Relaxed crystal structures

HgCdS2 (I-42d), relaxed in r2SCAN+rVV10:
{"group": "I-42d", "cell": {"a": 5.867, "c": 11.743}, "sites": [["Hg", "4a", 0, 0, 0], ["Cd", "4b", 0, 0, 0.5], ["S", "8d", 0.2536, 0.25, 0.125]]}

HgIn2S4 (Fd-3m), relaxed in r2SCAN+rVV10:
{"group": "Fd-3m", "origin": 2, "cell": {"a": 10.895}, "sites": [["Hg", "8a", 0.125, 0.125, 0.125], ["In", "16d", 0.5, 0.5, 0.5], ["S", "32e", 0.2599, 0.2599, 0.2599]]}

Hg5Ga2S8 (I-4m2), relaxed in r2SCAN+rVV10:
{"group": "I-4m2", "cell": {"a": 8.05, "c": 11.035}, "sites": [["Hg", "2b", 0, 0, 0.5], ["Hg", "8h", 0.2743, 0.7743, 0.25], ["Ga", "4f", 0, 0.5, 0.0006], ["S", "8i", 0.2496, 0, 0.0957], ["S", "8i", 0.267, 0, 0.6244]]}

Tl2HgS4 (I-4), relaxed in r2SCAN+rVV10:
{"group": "I-4", "cell": {"a": 5.676, "c": 11.366}, "sites": [["Hg", "2a", 0, 0, 0], ["Tl", "2b", 0, 0, 0.5], ["Tl", "2c", 0, 0.5, 0.25], ["S", "8g", 0.2767, 0.2249, 0.1376]]}

Bi2CdS4 (C2/m), relaxed in r2SCAN+rVV10:
{"group": "C2/m", "cell": {"a": 13.052, "b": 3.98, "c": 14.672, "beta": 116.24}, "sites": [["Cd", "2a", 0, 0, 0], ["Cd", "2c", 0, 0, 0.5], ["Bi", "4i", 0.2161, 0, 0.3683], ["Bi", "4i", 0.3484, 0, 0.1414], ["S", "4i", 0.005, 0, 0.1761], ["S", "4i", 0.6074, 0, 0.4433], ["S", "4i", 0.3348, 0, 0.957], ["S", "4i", 0.8252, 0, 0.3179]]}

HgCd3Te4 (Pmn21), relaxed in r2SCAN+rVV10:
{"group": "Pmn2_1", "cell": {"a": 9.211, "b": 7.971, "c": 7.565}, "sites": [["Hg", "2a", 0, 0.8337, 0], ["Cd", "2a", 0, 0.1665, 0.4982], ["Cd", "4b", 0.2497, 0.3336, -0.0017], ["Te", "2a", 0, 0.8329, 0.3739], ["Te", "2a", 0, 0.1674, 0.8718], ["Te", "4b", 0.2497, 0.3333, 0.3719]]}
